Relaxed structures from a DFT study of the gas-phase ligand exchange NbF5 + Al(CH3)3 → Nb(CH3)F4 + Al(CH3)2F

They can include metastable forms and fragments. Learned potentials proposed many of the starting structures.

A free molecule (1 C, 4 F, 3 H and 1 Nb atoms, singlet), relaxed in ωB97X-D3(BJ):
9
pbc="F F F"
Nb 0.79 -0.067 0.435
C -1.051 0.12 -0.596
H -1.858 -0.067 0.133
H -1.171 1.11 -1.057
H -1.091 -0.674 -1.36
F 0.251 -1.826 0.791
F 0.76 0.347 2.233
F 2.22 -0.658 -0.568
F 1.151 1.716 -0.011

The products' complex (1 Al, 3 C, 5 F, 9 H and 1 Nb atoms, singlet), relaxed in ωB97X-D3(BJ):
19
pbc="F F F"
Nb -0.503 -0.192 -1.79
F -0.672 0.085 -3.602
F 1.116 -1.079 -2.015
F 0.724 1.169 -0.773
F -0.412 -0.64 0.291
F -1.794 1.092 -1.413
Al 0.679 0.642 0.985
C -0.381 1.912 1.996
H -0.679 1.506 2.978
H 0.178 2.843 2.192
H -1.303 2.188 1.457
C 2.386 -0.147 1.455
H 2.325 -0.727 2.392
H 3.162 0.623 1.607
H 2.747 -0.828 0.666
C -1.735 -1.896 -1.62
H -2.107 -2.128 -2.633
H -1.152 -2.742 -1.226
H -2.578 -1.683 -0.946
